Relaxed crystal structures

Zr36TaGe17N18 (P-6m2), relaxed in r2SCAN:
{"group": "P-6m2", "cell": {"a": 9.835, "c": 13.671}, "sites": [["Zr", "2g", 0, 0, 0.3504], ["Zr", "2h", "1/3", "2/3", 0.3392], ["Zr", "2i", "2/3", "1/3", 0.3422], ["Zr", "6n", 0.2208, 0.7792, 0.1554], ["Zr", "6n", 0.5554, 0.4446, 0.1544], ["Zr", "6n", 0.8907, 0.1093, 0.1667], ["Zr", "12o", 0.0007, 0.3363, 0.3437], ["Ta", "1a", 0, 0, 0], ["Ge", "1c", "1/3", "2/3", 0], ["Ge", "1e", "2/3", "1/3", 0], ["Ge", "3k", 0.2253, 0.7747, 0.5], ["Ge", "3k", 0.5561, 0.4439, 0.5], ["Ge", "3k", 0.8848, 0.1152, 0.5], ["Ge", "6l", 0.316, 0.0081, 0], ["N", "6n", 0.1121, 0.8879, 0.2551], ["N", "6n", 0.4442, 0.5558, 0.2471], ["N", "6n", 0.7761, 0.2239, 0.2505]]}

Zr36CrGe17N18 (P-6m2), relaxed in r2SCAN:
{"group": "P-6m2", "cell": {"a": 9.838, "c": 13.65}, "sites": [["Zr", "2g", 0, 0, 0.3486], ["Zr", "2h", "1/3", "2/3", 0.34], ["Zr", "2i", "2/3", "1/3", 0.3417], ["Zr", "6n", 0.2211, 0.7789, 0.1558], ["Zr", "6n", 0.5553, 0.4447, 0.155], ["Zr", "6n", 0.89, 0.11, 0.165], ["Zr", "12o", 0.0005, 0.3354, 0.3434], ["Cr", "1a", 0, 0, 0], ["Ge", "1c", "1/3", "2/3", 0], ["Ge", "1e", "2/3", "1/3", 0], ["Ge", "3k", 0.2245, 0.7755, 0.5], ["Ge", "3k", 0.5565, 0.4435, 0.5], ["Ge", "3k", 0.8854, 0.1146, 0.5], ["Ge", "6l", 0.3195, 0.0066, 0], ["N", "6n", 0.112, 0.888, 0.254], ["N", "6n", 0.4441, 0.5559, 0.2481], ["N", "6n", 0.7768, 0.2232, 0.2499]]}

Zr36InGe17N18 (P-6m2), relaxed in r2SCAN:
{"group": "P-6m2", "cell": {"a": 9.867, "c": 13.617}, "sites": [["Zr", "2g", 0, 0, 0.3466], ["Zr", "2h", "1/3", "2/3", 0.3398], ["Zr", "2i", "2/3", "1/3", 0.3433], ["Zr", "6n", 0.2211, 0.7789, 0.1556], ["Zr", "6n", 0.5555, 0.4445, 0.1572], ["Zr", "6n", 0.8876, 0.1124, 0.164], ["Zr", "12o", 0.001, 0.335, 0.3435], ["In", "1a", 0, 0, 0], ["Ge", "1c", "1/3", "2/3", 0], ["Ge", "1e", "2/3", "1/3", 0], ["Ge", "3k", 0.2246, 0.7754, 0.5], ["Ge", "3k", 0.5554, 0.4446, 0.5], ["Ge", "3k", 0.8866, 0.1134, 0.5], ["Ge", "6l", 0.3318, 0.0086, 0], ["N", "6n", 0.1115, 0.8885, 0.2528], ["N", "6n", 0.444, 0.556, 0.2487], ["N", "6n", 0.7765, 0.2235, 0.252]]}

Zr36CrGe17N18 (Amm2), relaxed in PBEsol:
{"group": "Amm2", "cell": {"a": 13.612, "b": 9.719, "c": 16.843}, "sites": [["Zr", "4c", 0.155, 0, 0], ["Zr", "4c", 0.1573, 0, 0.3336], ["Zr", "4c", 0.1645, 0, 0.6651], ["Zr", "4c", 0.3414, 0, 0.222], ["Zr", "4c", 0.341, 0, 0.8888], ["Zr", "4c", 0.3472, 0, 0.5551], ["Zr", "8f", 0.1549, 0.1669, 0.8328], ["Zr", "8f", 0.1574, 0.1679, 0.166], ["Zr", "8f", 0.1629, 0.164, 0.5006], ["Zr", "8f", 0.343, 0.1651, 0.0552], ["Zr", "8f", 0.3429, 0.1675, 0.3879], ["Zr", "8f", 0.3435, 0.1676, 0.7229], ["Cr", "2a", 0, 0, 0.5622], ["Ge", "2a", 0, 0, 0.2219], ["Ge", "2a", 0, 0, 0.8887], ["Ge", "2b", 0.5, 0, 0.332], ["Ge", "2b", 0.5, 0, 0.6688], ["Ge", "2b", 0.5, 0, 0.9989], ["Ge", "4d", 0, 0.1548, 0.7125], ["Ge", "4d", 0, 0.1604, 0.3974], ["Ge", "4d", 0, 0.1836, 0.0539], ["Ge", "4e", 0.5, 0.1644, 0.1668], ["Ge", "4e", 0.5, 0.1652, 0.8338], ["Ge", "4e", 0.5, 0.1704, 0.4983], ["N", "4c", 0.2487, 0, 0.111], ["N", "4c", 0.2498, 0, 0.7785], ["N", "4c", 0.2529, 0, 0.4435], ["N", "8f", 0.2491, 0.1659, 0.9439], ["N", "8f", 0.2487, 0.1666, 0.2774], ["N", "8f", 0.2535, 0.168, 0.6112]]}

Zr36TaGe17N18 (P-6m2), relaxed in PBEsol:
{"group": "P-6m2", "cell": {"a": 9.717, "c": 13.66}, "sites": [["Zr", "2g", 0, 0, 0.3486], ["Zr", "2h", "1/3", "2/3", 0.3391], ["Zr", "2i", "2/3", "1/3", 0.3417], ["Zr", "6n", 0.2208, 0.7792, 0.1561], ["Zr", "6n", 0.5554, 0.4446, 0.1551], ["Zr", "6n", 0.8901, 0.1099, 0.1656], ["Zr", "12o", 0.0006, 0.3361, 0.3432], ["Ta", "1a", 0, 0, 0], ["Ge", "1c", "1/3", "2/3", 0], ["Ge", "1e", "2/3", "1/3", 0], ["Ge", "3k", 0.225, 0.775, 0.5], ["Ge", "3k", 0.5562, 0.4438, 0.5], ["Ge", "3k", 0.8848, 0.1152, 0.5], ["Ge", "6l", 0.318, 0.0068, 0], ["N", "6n", 0.112, 0.888, 0.2544], ["N", "6n", 0.4442, 0.5558, 0.2475], ["N", "6n", 0.7766, 0.2234, 0.2504]]}

Zr36Ge17BiN18 (P-6m2), relaxed in r2SCAN:
{"group": "P-6m2", "cell": {"a": 9.895, "c": 13.572}, "sites": [["Zr", "2g", 0, 0, 0.3418], ["Zr", "2h", "1/3", "2/3", 0.3451], ["Zr", "2i", "2/3", "1/3", 0.3438], ["Zr", "6n", 0.2224, 0.7776, 0.1591], ["Zr", "6n", 0.5527, 0.4473, 0.162], ["Zr", "6n", 0.8885, 0.1115, 0.1569], ["Zr", "12o", 0.3325, 0.0001, 0.344], ["Ge", "1a", 0, 0, 0], ["Ge", "1c", "1/3", "2/3", 0], ["Ge", "3k", 0.2211, 0.7789, 0.5], ["Ge", "3k", 0.5553, 0.4447, 0.5], ["Ge", "3k", 0.8904, 0.1096, 0.5], ["Ge", "6l", 0.0064, 0.3366, 0], ["Bi", "1e", "2/3", "1/3", 0], ["N", "6n", 0.1109, 0.8891, 0.2504], ["N", "6n", 0.4435, 0.5565, 0.253], ["N", "6n", 0.778, 0.222, 0.2517]]}

Zr36Ge17SbN18 (P-6m2), relaxed in r2SCAN:
{"group": "P-6m2", "cell": {"a": 9.89, "c": 13.55}, "sites": [["Zr", "2g", 0, 0, 0.3425], ["Zr", "2h", "1/3", "2/3", 0.3446], ["Zr", "2i", "2/3", "1/3", 0.3433], ["Zr", "6n", 0.2224, 0.7776, 0.1588], ["Zr", "6n", 0.5536, 0.4464, 0.1596], ["Zr", "6n", 0.8887, 0.1113, 0.1571], ["Zr", "12o", 0.333, 0.0001, 0.3436], ["Ge", "1a", 0, 0, 0], ["Ge", "1c", "1/3", "2/3", 0], ["Ge", "3k", 0.2215, 0.7785, 0.5], ["Ge", "3k", 0.5555, 0.4445, 0.5], ["Ge", "3k", 0.8896, 0.1104, 0.5], ["Ge", "6l", 0.0056, 0.3344, 0], ["Sb", "1e", "2/3", "1/3", 0], ["N", "6n", 0.111, 0.889, 0.2505], ["N", "6n", 0.4439, 0.5561, 0.2521], ["N", "6n", 0.7779, 0.2221, 0.251]]}

Zr36VGe17N18 (P-6m2), relaxed in r2SCAN:
{"group": "P-6m2", "cell": {"a": 9.835, "c": 13.65}, "sites": [["Zr", "2g", 0, 0, 0.3495], ["Zr", "2h", "1/3", "2/3", 0.3411], ["Zr", "2i", "2/3", "1/3", 0.3405], ["Zr", "6n", 0.1094, 0.8906, 0.1651], ["Zr", "6n", 0.4447, 0.5553, 0.1542], ["Zr", "6n", 0.7788, 0.2212, 0.1563], ["Zr", "12o", 0.3356, 0.0002, 0.3434], ["V", "1a", 0, 0, 0], ["Ge", "1c", "1/3", "2/3", 0], ["Ge", "1e", "2/3", "1/3", 0], ["Ge", "3k", 0.1151, 0.8849, 0.5], ["Ge", "3k", 0.4431, 0.5569, 0.5], ["Ge", "3k", 0.7758, 0.2242, 0.5], ["Ge", "6l", 0.0048, 0.3157, 0], ["N", "6n", 0.2234, 0.7766, 0.2497], ["N", "6n", 0.5558, 0.4442, 0.248], ["N", "6n", 0.8879, 0.1121, 0.2544]]}

Zr36AuGe17N18 (P-6m2), relaxed in r2SCAN:
{"group": "P-6m2", "cell": {"a": 9.87, "c": 13.582}, "sites": [["Zr", "2g", 0, 0, 0.3449], ["Zr", "2h", "1/3", "2/3", 0.3398], ["Zr", "2i", "2/3", "1/3", 0.3435], ["Zr", "6n", 0.2215, 0.7785, 0.1552], ["Zr", "6n", 0.5555, 0.4445, 0.1576], ["Zr", "6n", 0.8891, 0.1109, 0.1614], ["Zr", "12o", 0.0008, 0.3345, 0.3429], ["Au", "1a", 0, 0, 0], ["Ge", "1c", "1/3", "2/3", 0], ["Ge", "1e", "2/3", "1/3", 0], ["Ge", "3k", 0.2243, 0.7757, 0.5], ["Ge", "3k", 0.5553, 0.4447, 0.5], ["Ge", "3k", 0.8873, 0.1127, 0.5], ["Ge", "6l", 0.3323, 0.0099, 0], ["N", "6n", 0.1116, 0.8884, 0.251], ["N", "6n", 0.4441, 0.5559, 0.2485], ["N", "6n", 0.7773, 0.2227, 0.2505]]}

Zr36GaGe17N18 (P-6m2), relaxed in r2SCAN:
{"group": "P-6m2", "cell": {"a": 9.858, "c": 13.576}, "sites": [["Zr", "2g", 0, 0, 0.3453], ["Zr", "2h", "1/3", "2/3", 0.3411], ["Zr", "2i", "2/3", "1/3", 0.3422], ["Zr", "6n", 0.2216, 0.7784, 0.1561], ["Zr", "6n", 0.5554, 0.4446, 0.1562], ["Zr", "6n", 0.889, 0.111, 0.1602], ["Zr", "12o", 0.0004, 0.3342, 0.3428], ["Ga", "1a", 0, 0, 0], ["Ge", "1c", "1/3", "2/3", 0], ["Ge", "1e", "2/3", "1/3", 0], ["Ge", "3k", 0.2234, 0.7766, 0.5], ["Ge", "3k", 0.5559, 0.4441, 0.5], ["Ge", "3k", 0.8872, 0.1128, 0.5], ["Ge", "6l", 0.3294, 0.0045, 0], ["N", "6n", 0.1113, 0.8887, 0.2514], ["N", "6n", 0.4442, 0.5558, 0.2489], ["N", "6n", 0.7773, 0.2227, 0.2502]]}

Zr36RhGe17N18 (P-6m2), relaxed in r2SCAN:
{"group": "P-6m2", "cell": {"a": 9.839, "c": 13.617}, "sites": [["Zr", "2g", 0, 0, 0.3472], ["Zr", "2h", "1/3", "2/3", 0.3397], ["Zr", "2i", "2/3", "1/3", 0.342], ["Zr", "6n", 0.1088, 0.8912, 0.1631], ["Zr", "6n", 0.4447, 0.5553, 0.1537], ["Zr", "6n", 0.7777, 0.2223, 0.1579], ["Zr", "12o", 0.0004, 0.3351, 0.343], ["Rh", "1a", 0, 0, 0], ["Ge", "1c", "1/3", "2/3", 0], ["Ge", "1e", "2/3", "1/3", 0], ["Ge", "3k", 0.1142, 0.8858, 0.5], ["Ge", "3k", 0.4421, 0.5579, 0.5], ["Ge", "3k", 0.7768, 0.2232, 0.5], ["Ge", "6l", 0.3149, 0.001, 0], ["N", "6n", 0.2225, 0.7775, 0.2476], ["N", "6n", 0.5554, 0.4446, 0.2491], ["N", "6n", 0.8879, 0.1121, 0.2526]]}
